Relaxed structures from a DFT study of interstitial Cl at the Lomer edge dislocation in Si (Fd-3m)

They can include metastable forms and reference structures, such as a clean host or a free molecule. Learned potentials proposed many of the starting structures, and made any amorphous part.

The defect in the dipole's cell (ClSi560, net moment 1 μB), relaxed in r2SCAN:
561
Lattice="19.118 -19.3038 -1.9265 19.1181 19.3038 1.9234 0 0 15.3992" pbc="T T T"
Si 29.405 -4.664 -0.066
Si 19.205 -17.248 -0.002
Si 21.222 -15.866 -0.002
Si 17.392 -15.844 -0.002
Si 15.892 -11.688 -0.001
Si 19.631 -11.742 -0.002
Si 23.473 -11.733 -0.003
Si 12.127 -11.561 -0.001
Si 25.455 -10.369 -0.004
Si 10.196 -10.295 -0.001
Si 14.051 -10.298 -0.001
Si 17.782 -10.325 -0.001
Si 21.555 -10.347 -0.002
Si 8.283 -6.475 -0.001
Si 12.123 -6.474 -0.002
Si 15.831 -6.312 -0.002
Si 19.533 -6.196 -0.002
Si 23.396 -6.17 -0.004
Si 31.354 -6.1 -0.028
Si 27.368 -6.04 0.01
Si 10.203 -5.239 -0.001
Si 6.502 -5.025 -0.001
Si 13.904 -5.023 -0.001
Si 17.581 -4.816 -0.002
Si 21.396 -4.803 -0.003
Si 33.398 -4.761 -0.016
Si 25.293 -4.744 -0.023
Si 9.009 -1.246 -0.002
Si 11.389 -1.245 -0.001
Si 5.424 -0.764 -0.001
Si 14.965 -0.763 -0.002
Si 1.559 -0.708 -0.003
Si 18.81 -0.7 -0.005
Si 35.931 -0.666 -0.009
Si 22.648 -0.644 -0.02
Si 31.993 -0.558 -0.01
Si 18.868 -18.59 1.926
Si 17.58 -14.488 1.923
Si 21.399 -14.495 1.923
Si 19.533 -13.109 1.923
Si 23.401 -13.135 1.922
Si 15.819 -13.005 1.922
Si 10.199 -9.014 1.924
Si 14.053 -9.013 1.924
Si 17.785 -8.988 1.923
Si 21.555 -8.956 1.922
Si 25.453 -8.938 1.922
Si 29.325 -8.938 1.922
Si 8.269 -7.749 1.925
Si 12.131 -7.749 1.924
Si 15.897 -7.625 1.924
Si 19.63 -7.564 1.923
Si 23.476 -7.569 1.922
Si 27.388 -7.496 1.922
Si 10.204 -3.994 1.924
Si 6.601 -3.725 1.924
Si 13.808 -3.722 1.924
Si 17.376 -3.461 1.923
Si 29.937 -3.474 1.922
Si 21.168 -3.436 1.923
Si 25.012 -3.402 1.922
Si 33.679 -3.401 1.922
Si 8.517 -2.479 1.924
Si 11.888 -2.477 1.925
Si 5.013 -2.097 1.925
Si 15.396 -2.093 1.923
Si 19.167 -2.036 1.924
Si 22.969 -1.977 1.923
Si 31.863 -1.958 1.922
Si 35.687 -2.024 1.922
Cl 28.63 -1.697 1.926
Si 26.346 -1.515 1.923
Si 7.945 1.897 1.924
Si 12.443 1.897 1.924
Si 3.946 2.023 1.925
Si 16.43 2.027 1.924
Si 20.272 2.065 1.923
Si 34.522 2.098 1.922
Si 24.026 2.161 1.923
Si 30.971 2.45 1.923
Si 27.59 2.501 1.922
Si 10.195 3.113 1.924
Si 6.05 3.344 1.924
Si 14.333 3.35 1.924
Si 18.266 3.449 1.924
Si 22.055 3.506 1.924
Si 25.667 3.74 1.923
Si 32.901 3.699 1.922
Si 29.301 3.99 1.923
Si 8.261 7.484 1.924
Si 12.133 7.482 1.923
Si 16.038 7.568 1.923
Si 19.87 7.574 1.923
Si 23.609 7.629 1.923
Si 27.38 7.746 1.923
Si 10.201 8.924 1.921
Si 14.064 8.927 1.92
Si 17.951 8.962 1.923
Si 21.721 8.989 1.923
Si 25.457 9.01 1.923
Si 23.695 12.991 1.922
Si 16.154 13.115 1.914
Si 20 13.103 1.921
Si 18.144 14.494 1.92
Si 21.948 14.487 1.923
Si 21.223 -15.865 3.849
Si 17.394 -15.844 3.848
Si 15.891 -11.69 3.847
Si 19.631 -11.742 3.848
Si 23.473 -11.733 3.848
Si 12.127 -11.562 3.849
Si 25.455 -10.369 3.849
Si 10.197 -10.295 3.849
Si 14.051 -10.298 3.848
Si 17.782 -10.326 3.847
Si 21.555 -10.347 3.847
Si 8.284 -6.474 3.85
Si 12.123 -6.474 3.849
Si 15.831 -6.312 3.849
Si 19.532 -6.196 3.848
Si 23.396 -6.17 3.849
Si 27.368 -6.04 3.835
Si 10.203 -5.239 3.849
Si 6.503 -5.024 3.85
Si 13.904 -5.023 3.849
Si 17.581 -4.816 3.848
Si 21.395 -4.803 3.849
Si 9.009 -1.246 3.849
Si 11.389 -1.245 3.85
Si 14.965 -0.762 3.849
Si 7.555 0.546 3.85
Si 12.838 0.548 3.85
Si 16.764 0.676 3.85
Si 34.116 0.763 3.848
Si 30.47 1.196 3.837
Si 28.069 1.258 3.842
Si 10.194 4.573 3.849
Si 6.175 4.742 3.849
Si 33.007 5.009 3.844
Si 29.307 5.236 3.848
Si 8.236 6.037 3.849
Si 12.155 6.037 3.85
Si 16.102 6.17 3.85
Si 27.386 6.471 3.848
Si 31.23 6.467 3.847
Si 17.966 10.346 3.85
Si 21.731 10.321 3.849
Si 25.463 10.293 3.848
Si 14.08 10.351 3.849
Si 16.053 11.729 3.849
Si 19.889 11.742 3.849
Si 23.621 11.681 3.848
Si 12.158 11.792 3.849
Si 22.157 15.84 3.849
Si 18.377 15.854 3.849
Si 20.36 17.251 3.848
Si 19.207 -17.247 3.85
Si 31.355 -6.1 3.874
Si 33.398 -4.76 3.861
Si 25.293 -4.744 3.868
Si 29.406 -4.664 3.911
Si 5.424 -0.764 3.851
Si 1.559 -0.708 3.852
Si 18.81 -0.7 3.852
Si 35.931 -0.666 3.853
Si 22.648 -0.643 3.866
Si 31.993 -0.558 3.854
Si 3.618 0.67 3.851
Si 20.609 0.726 3.853
Si 24.366 0.886 3.9
Si 14.21 4.744 3.85
Si 18.095 4.815 3.85
Si 21.895 4.847 3.855
Si 25.592 5.035 3.852
Si 19.951 6.215 3.852
Si 23.665 6.321 3.85
Si 26.427 -0.374 3.966
Si 18.858 -18.593 5.774
Si 17.581 -14.488 5.773
Si 21.4 -14.495 5.773
Si 19.534 -13.109 5.773
Si 23.401 -13.134 5.773
Si 15.82 -13.005 5.771
Si 10.201 -9.014 5.774
Si 14.053 -9.014 5.774
Si 17.784 -8.989 5.773
Si 21.554 -8.957 5.772
Si 25.455 -8.931 5.771
Si 29.32 -8.93 5.773
Si 8.27 -7.748 5.775
Si 12.131 -7.749 5.774
Si 15.896 -7.626 5.774
Si 19.629 -7.564 5.773
Si 23.472 -7.569 5.775
Si 27.385 -7.479 5.773
Si 10.2 -3.993 5.774
Si 6.591 -3.723 5.775
Si 13.81 -3.722 5.774
Si 17.387 -3.46 5.773
Si 21.2 -3.437 5.775
Si 25.132 -3.338 5.779
Si 33.487 -3.347 5.776
Si 29.325 -3.091 5.756
Si 8.512 -2.478 5.774
Si 11.888 -2.478 5.775
Si 4.997 -2.097 5.775
Si 15.402 -2.094 5.773
Si 19.188 -2.043 5.774
Si 23.028 -2.008 5.776
Si 35.589 -2.021 5.775
Si 27.004 -1.875 5.757
Si 31.59 -1.902 5.775
Si 7.945 1.897 5.775
Si 12.445 1.897 5.775
Si 3.946 2.023 5.776
Si 16.433 2.026 5.776
Si 20.275 2.065 5.781
Si 34.526 2.097 5.773
Si 24.023 2.172 5.828
Si 30.986 2.448 5.757
Si 27.603 2.488 5.776
Si 10.195 3.113 5.775
Si 6.051 3.345 5.775
Si 14.335 3.349 5.776
Si 18.267 3.448 5.777
Si 22.054 3.511 5.794
Si 25.679 3.735 5.778
Si 32.909 3.702 5.765
Si 29.309 3.983 5.768
Si 8.261 7.484 5.774
Si 12.133 7.482 5.776
Si 16.038 7.568 5.777
Si 19.87 7.575 5.778
Si 23.609 7.629 5.776
Si 27.382 7.746 5.774
Si 10.201 8.924 5.777
Si 14.064 8.927 5.779
Si 17.951 8.963 5.777
Si 21.721 8.989 5.775
Si 25.458 9.01 5.774
Si 23.696 12.991 5.774
Si 16.153 13.117 5.784
Si 20 13.104 5.777
Si 18.144 14.494 5.777
Si 21.948 14.488 5.774
Si 19.205 -17.248 7.698
Si 21.222 -15.866 7.698
Si 17.393 -15.845 7.698
Si 15.891 -11.692 7.698
Si 19.63 -11.742 7.698
Si 23.474 -11.73 7.697
Si 12.128 -11.564 7.699
Si 25.455 -10.364 7.698
Si 10.2 -10.294 7.699
Si 14.051 -10.299 7.699
Si 17.781 -10.327 7.698
Si 21.554 -10.347 7.697
Si 8.28 -6.473 7.699
Si 12.12 -6.474 7.699
Si 15.829 -6.312 7.699
Si 19.529 -6.197 7.698
Si 23.392 -6.165 7.698
Si 27.348 -6.025 7.694
Si 31.279 -6.029 7.696
Si 10.2 -5.239 7.699
Si 6.497 -5.024 7.7
Si 13.902 -5.024 7.699
Si 17.58 -4.817 7.698
Si 21.392 -4.808 7.698
Si 25.283 -4.74 7.699
Si 33.346 -4.742 7.7
Si 29.31 -4.563 7.689
Si 9.009 -1.245 7.699
Si 11.39 -1.245 7.7
Si 5.419 -0.765 7.7
Si 14.973 -0.763 7.699
Si 1.55 -0.709 7.7
Si 18.833 -0.704 7.699
Si 22.696 -0.657 7.702
Si 35.912 -0.666 7.699
Si 26.636 -0.531 7.698
Si 31.964 -0.546 7.7
Si 7.553 0.545 7.699
Si 12.843 0.547 7.699
Si 3.612 0.669 7.7
Si 16.778 0.673 7.699
Si 20.641 0.716 7.699
Si 24.498 0.78 7.702
Si 34.102 0.763 7.697
Si 28.108 1.244 7.694
Si 30.492 1.233 7.695
Si 10.194 4.574 7.7
Si 6.175 4.742 7.699
Si 14.211 4.743 7.701
Si 18.097 4.815 7.702
Si 21.895 4.849 7.716
Si 25.601 5.033 7.703
Si 33.01 5.008 7.692
Si 29.312 5.23 7.695
Si 8.236 6.038 7.7
Si 12.155 6.037 7.702
Si 16.102 6.17 7.703
Si 19.951 6.217 7.707
Si 23.671 6.317 7.701
Si 27.393 6.47 7.698
Si 31.232 6.465 7.696
Si 14.08 10.348 7.712
Si 17.965 10.347 7.704
Si 21.731 10.322 7.7
Si 25.465 10.293 7.699
Si 16.053 11.725 7.709
Si 19.889 11.741 7.702
Si 23.622 11.68 7.699
Si 12.163 11.786 7.726
Si 22.131 15.844 7.699
Si 18.31 15.867 7.7
Si 20.323 17.252 7.699
Si 18.858 -18.593 9.622
Si 17.582 -14.488 9.622
Si 21.4 -14.494 9.622
Si 19.534 -13.109 9.622
Si 23.402 -13.133 9.622
Si 15.821 -13.004 9.626
Si 10.199 -9.014 9.624
Si 14.052 -9.014 9.623
Si 17.783 -8.99 9.623
Si 21.553 -8.956 9.622
Si 25.452 -8.929 9.622
Si 29.312 -8.922 9.622
Si 8.268 -7.748 9.624
Si 12.13 -7.749 9.624
Si 15.895 -7.626 9.623
Si 19.627 -7.566 9.622
Si 23.47 -7.567 9.622
Si 27.378 -7.475 9.622
Si 10.2 -3.993 9.624
Si 6.59 -3.723 9.624
Si 13.811 -3.722 9.624
Si 17.39 -3.46 9.622
Si 21.209 -3.437 9.622
Si 25.15 -3.341 9.622
Si 33.47 -3.342 9.622
Si 29.308 -3.102 9.622
Si 8.511 -2.478 9.623
Si 11.888 -2.478 9.624
Si 4.994 -2.098 9.624
Si 15.405 -2.095 9.623
Si 19.194 -2.046 9.623
Si 23.044 -2.014 9.622
Si 35.577 -2.021 9.622
Si 27.039 -1.887 9.622
Si 31.571 -1.898 9.622
Si 7.945 1.896 9.624
Si 12.447 1.896 9.624
Si 3.945 2.023 9.624
Si 16.441 2.024 9.623
Si 20.29 2.058 9.623
Si 24.08 2.111 9.623
Si 34.523 2.097 9.621
Si 27.612 2.477 9.622
Si 30.994 2.467 9.622
Si 10.196 3.112 9.624
Si 6.05 3.344 9.624
Si 14.339 3.347 9.624
Si 18.278 3.443 9.623
Si 22.092 3.474 9.623
Si 25.69 3.723 9.622
Si 32.917 3.712 9.622
Si 29.308 3.985 9.622
Si 8.26 7.487 9.624
Si 12.13 7.485 9.626
Si 16.037 7.568 9.629
Si 19.866 7.582 9.626
Si 23.613 7.631 9.624
Si 27.387 7.745 9.623
Si 10.197 8.929 9.626
Si 14.063 8.925 9.634
Si 17.948 8.965 9.628
Si 21.722 8.989 9.624
Si 25.462 9.009 9.623
Si 23.688 12.994 9.623
Si 16.119 13.137 9.626
Si 19.984 13.11 9.624
Si 18.121 14.498 9.625
Si 21.937 14.488 9.624
Si 19.208 -17.247 11.546
Si 21.223 -15.865 11.546
Si 17.395 -15.844 11.547
Si 19.63 -11.742 11.548
Si 23.474 -11.73 11.547
Si 12.127 -11.562 11.548
Si 25.455 -10.365 11.546
Si 10.197 -10.295 11.549
Si 14.051 -10.299 11.548
Si 17.782 -10.326 11.549
Si 21.554 -10.347 11.547
Si 8.28 -6.473 11.549
Si 12.12 -6.473 11.548
Si 15.829 -6.312 11.548
Si 19.529 -6.197 11.547
Si 23.392 -6.165 11.546
Si 27.348 -6.026 11.55
Si 31.279 -6.03 11.549
Si 10.2 -5.239 11.549
Si 6.497 -5.024 11.549
Si 13.902 -5.023 11.548
Si 17.58 -4.817 11.547
Si 21.392 -4.808 11.546
Si 25.284 -4.74 11.545
Si 33.346 -4.742 11.545
Si 9.009 -1.245 11.548
Si 11.39 -1.245 11.549
Si 5.419 -0.765 11.549
Si 14.974 -0.763 11.547
Si 1.55 -0.709 11.548
Si 18.833 -0.704 11.547
Si 22.696 -0.657 11.543
Si 35.912 -0.666 11.544
Si 26.636 -0.531 11.547
Si 31.964 -0.546 11.544
Si 7.553 0.545 11.549
Si 12.843 0.547 11.548
Si 3.612 0.669 11.549
Si 16.778 0.672 11.548
Si 20.641 0.716 11.546
Si 24.498 0.78 11.544
Si 34.102 0.763 11.546
Si 28.108 1.244 11.549
Si 30.493 1.234 11.549
Si 10.194 4.573 11.548
Si 6.175 4.743 11.548
Si 14.211 4.743 11.548
Si 18.099 4.811 11.546
Si 21.897 4.848 11.531
Si 25.602 5.032 11.542
Si 29.313 5.229 11.549
Si 8.235 6.038 11.548
Si 12.153 6.036 11.548
Si 16.106 6.164 11.548
Si 19.953 6.214 11.541
Si 23.672 6.316 11.545
Si 27.394 6.47 11.547
Si 31.233 6.465 11.547
Si 21.726 10.324 11.547
Si 25.462 10.294 11.547
Si 14.058 10.372 11.549
Si 17.955 10.354 11.549
Si 16.039 11.737 11.549
Si 19.882 11.744 11.548
Si 23.618 11.681 11.547
Si 12.13 11.826 11.549
Si 22.126 15.844 11.548
Si 18.3 15.868 11.549
Si 20.317 17.251 11.548
Si 15.891 -11.69 11.55
Si 29.31 -4.563 11.554
Si 33.01 5.008 11.552
Si 24.023 2.171 13.418
Si 18.868 -18.59 13.47
Si 17.58 -14.488 13.473
Si 21.399 -14.495 13.472
Si 19.533 -13.109 13.472
Si 23.401 -13.134 13.471
Si 15.819 -13.005 13.475
Si 10.199 -9.015 13.473
Si 14.053 -9.014 13.473
Si 17.785 -8.988 13.473
Si 21.554 -8.957 13.472
Si 25.455 -8.931 13.473
Si 29.32 -8.93 13.471
Si 8.268 -7.749 13.473
Si 12.131 -7.749 13.473
Si 15.896 -7.625 13.473
Si 19.629 -7.563 13.472
Si 23.472 -7.569 13.469
Si 27.385 -7.479 13.471
Si 10.2 -3.993 13.473
Si 6.591 -3.723 13.473
Si 13.81 -3.722 13.473
Si 17.387 -3.46 13.472
Si 21.2 -3.437 13.47
Si 25.132 -3.338 13.464
Si 33.487 -3.347 13.468
Si 29.325 -3.091 13.488
Si 8.512 -2.478 13.473
Si 11.888 -2.478 13.474
Si 4.997 -2.098 13.474
Si 15.402 -2.094 13.473
Si 19.188 -2.043 13.473
Si 23.028 -2.007 13.469
Si 35.589 -2.021 13.469
Si 27.004 -1.875 13.487
Si 31.591 -1.902 13.469
Si 7.945 1.896 13.473
Si 12.444 1.897 13.473
Si 3.946 2.023 13.473
Si 16.433 2.026 13.471
Si 20.276 2.063 13.466
Si 34.526 2.098 13.469
Si 30.986 2.448 13.488
Si 27.603 2.488 13.468
Si 10.195 3.113 13.473
Si 6.051 3.344 13.473
Si 14.335 3.348 13.473
Si 18.269 3.446 13.472
Si 22.054 3.51 13.453
Si 25.679 3.735 13.467
Si 32.909 3.702 13.479
Si 29.309 3.983 13.476
Si 8.26 7.486 13.473
Si 12.13 7.484 13.471
Si 16.038 7.567 13.468
Si 19.871 7.573 13.468
Si 23.61 7.629 13.469
Si 27.382 7.745 13.471
Si 10.197 8.929 13.471
Si 14.063 8.925 13.463
Si 17.952 8.96 13.468
Si 21.721 8.988 13.47
Si 25.458 9.009 13.471
Si 23.688 12.993 13.472
Si 16.12 13.136 13.472
Si 19.985 13.11 13.473
Si 18.121 14.497 13.472
Si 21.937 14.488 13.473
Si 26.428 -0.374 15.279
Si 24.367 0.885 15.346
Si 7.555 0.546 15.398
Si 12.838 0.548 15.398
Si 3.618 0.67 15.398
Si 16.764 0.676 15.397
Si 20.609 0.725 15.394
Si 34.116 0.764 15.395
Si 30.47 1.196 15.408
Si 28.069 1.258 15.402
Si 10.194 4.573 15.398
Si 6.175 4.742 15.398
Si 14.21 4.743 15.397
Si 18.095 4.814 15.396
Si 21.895 4.847 15.391
Si 25.592 5.034 15.393
Si 33.007 5.009 15.4
Si 29.308 5.235 15.397
Si 8.236 6.038 15.397
Si 12.154 6.037 15.396
Si 16.102 6.17 15.396
Si 19.951 6.215 15.395
Si 23.665 6.32 15.395
Si 27.386 6.471 15.397
Si 31.23 6.467 15.397
Si 14.081 10.347 15.386
Si 17.967 10.344 15.393
Si 21.731 10.32 15.395
Si 25.463 10.292 15.396
Si 16.054 11.723 15.388
Si 19.889 11.74 15.395
Si 23.621 11.68 15.396
Si 12.163 11.786 15.372
Si 22.131 15.844 15.397
Si 18.31 15.867 15.396
Si 20.323 17.252 15.396
